Relaxed point defects in K3Zn3PAs2 (Cmcm)

Each is one defect in a periodic cell, named by the atoms that it adds and removes. Nearby atoms may have rearranged, and its site needn't be the most stable one. Unless it was free, the lattice is the bulk crystal's, which may come from another functional.

One K vacancy (As32K47P16Zn48, charge -1), relaxed in r2SCAN:
143
Lattice="-12.4762 0 10.2208 -12.4762 0 -10.2208 0 -14.4116 10.2208" pbc="T T T"
Zn -12.465 -2.468 -7.645
As -10.411 -1.207 -7.569
K -14.555 -3.596 -5.107
K -10.39 -3.605 -5.105
K -16.642 -0.006 -5.114
K -8.315 -0.001 -5.088
Zn -14.499 -8.437 -2.552
As -14.556 -6.002 -2.556
As -10.396 -6.008 -2.551
Zn -12.48 -4.737 -2.553
Zn -18.77 -1.102 -2.554
P -12.472 -9.604 -2.549
Zn -10.447 -8.449 -2.539
Zn -16.7 -4.819 -2.543
Zn -8.263 -4.841 -2.541
As -16.654 -2.388 -2.543
P -12.478 -2.401 -2.545
As -8.315 -2.404 -2.535
Zn -14.515 -1.236 -2.542
Zn -10.459 -1.234 -2.545
Zn -6.239 -1.137 -2.547
K -10.331 -10.923 0.001
K -14.531 -10.816 -0.003
K -16.645 -7.19 -0.001
K -12.47 -7.22 0
K -8.313 -7.23 0.005
K -14.571 -3.595 0.003
K -10.406 -3.607 0
K -6.234 -3.607 0.001
K -18.778 -3.485 0.004
K -24.826 0.001 0.001
K -16.768 0 0
K -12.495 0.001 0
K -8.313 0.001 0
K -4.144 0 0
Zn -14.484 -13.177 2.544
As -16.635 -12.012 2.546
P -12.465 -12.017 2.546
Zn -12.467 -9.685 2.548
Zn -16.687 -9.576 2.545
P -18.714 -8.402 2.549
Zn -18.722 -6.059 2.546
Zn -10.45 -5.98 2.549
As -20.797 -4.779 2.546
As -8.319 -4.804 2.547
Zn -12.478 -2.466 2.55
Zn -8.257 -2.369 2.543
Zn -4.208 -2.367 2.541
As -14.558 -1.195 2.548
As -10.402 -1.203 2.536
P -6.238 -1.201 2.535
As -2.078 -1.198 2.547
Zn -10.42 -13.199 2.566
Zn -8.251 -9.588 2.575
As -14.553 -8.406 2.555
As -10.398 -8.414 2.552
P -6.236 -8.41 2.55
Zn -6.236 -6.075 2.553
Zn -14.498 -5.972 2.552
As -16.641 -4.806 2.554
P -12.476 -4.806 2.551
As -4.162 -4.806 2.554
Zn -16.689 -2.368 2.584
Zn -20.734 -2.311 2.565
As -8.324 -12.001 2.651
P -18.699 -1.211 2.671
K -12.479 -14.408 5.118
K -18.723 -10.81 5.107
K -14.552 -10.813 5.106
K -10.403 -10.814 5.116
K -6.232 -10.818 5.116
K -24.945 -7.205 5.111
K -20.791 -7.205 5.111
K -16.643 -7.206 5.111
K -12.474 -7.205 5.111
K -8.314 -7.204 5.111
K -4.163 -7.205 5.111
K -18.724 -3.601 5.115
K -14.552 -3.598 5.115
K -10.403 -3.597 5.106
K -6.232 -3.592 5.106
K -12.48 -0.004 5.103
P -18.698 -13.199 7.556
Zn -16.698 -12.041 7.641
Zn -8.261 -4.82 7.648
As -8.321 -2.405 7.572
As -14.555 -13.211 7.672
As -10.397 -13.21 7.685
P -6.235 -13.21 7.686
As -2.074 -13.211 7.676
Zn -20.743 -12.099 7.657
Zn -8.263 -12.041 7.678
Zn -4.215 -12.045 7.68
Zn -12.483 -11.945 7.671
As -20.791 -9.629 7.675
As -16.635 -9.606 7.669
P -12.474 -9.606 7.669
As -8.314 -9.604 7.674
As -4.157 -9.608 7.668
Zn -18.726 -8.352 7.675
Zn -14.504 -8.438 7.67
Zn -10.457 -8.433 7.671
Zn -6.24 -8.335 7.668
P -18.711 -6.009 7.673
As -14.55 -6.003 7.666
As -10.394 -6 7.672
P -6.235 -6 7.67
Zn -16.694 -4.837 7.676
Zn -12.474 -4.726 7.672
As -16.63 -2.403 7.674
P -12.463 -2.395 7.677
Zn -14.492 -1.234 7.678
Zn -10.431 -1.212 7.658
K -18.779 -10.925 10.219
K -14.57 -10.816 10.218
K -10.406 -10.803 10.22
K -6.234 -10.804 10.22
K -16.645 -7.22 10.223
K -12.47 -7.191 10.221
K -8.312 -7.181 10.216
K -14.531 -3.595 10.225
K -10.332 -3.488 10.22
Zn -18.765 -13.308 12.775
Zn -6.235 -13.275 12.768
Zn -14.508 -13.172 12.763
Zn -10.452 -13.178 12.766
As -16.66 -12.025 12.763
P -12.48 -12.009 12.767
As -8.32 -12.004 12.756
Zn -12.475 -9.673 12.774
Zn -16.691 -9.593 12.764
Zn -8.257 -9.569 12.762
As -14.56 -8.406 12.778
As -10.401 -8.405 12.772
Zn -14.492 -5.972 12.773
Zn -10.441 -5.962 12.76
P -12.475 -4.806 12.771
K -16.642 -14.403 15.335
K -8.315 -14.409 15.309
K -14.554 -10.815 15.328
K -10.39 -10.806 15.326
As -10.409 -13.206 17.785
Zn -12.472 -11.942 17.869
